Relaxed crystal structures

CaGaN (P4/nmm), relaxed in HSE06:
{"group": "P4/nmm", "origin": 2, "cell": {"a": 3.56, "c": 7.573}, "sites": [["Ca", "2c", 0.25, 0.25, 0.6468], ["Ga", "2c", 0.25, 0.25, 0.085], ["N", "2c", 0.25, 0.25, 0.3278]]}

CaGa2N2 (R-3m), relaxed in HSE06:
{"group": "R-3m", "cell": {"a": 3.204, "c": 22.298}, "sites": [["Ca", "3a", 0, 0, 0], ["Ga", "6c", 0, 0, 0.4447], ["N", "6c", 0, 0, 0.2618]]}

SrGa2N2 (R-3m), relaxed in HSE06:
{"group": "R-3m", "cell": {"a": 3.275, "c": 23.136}, "sites": [["Sr", "3a", 0, 0, 0], ["Ga", "6c", 0, 0, 0.4468], ["N", "6c", 0, 0, 0.2573]]}

CaGa2N2 (P-6m2), relaxed in HSE06:
{"group": "P-6m2", "cell": {"a": 3.18, "c": 7.509}, "sites": [["Ca", "1a", 0, 0, 0], ["N", "2h", "1/3", "2/3", 0.2167], ["Ga", "2i", "2/3", "1/3", 0.3357]]}
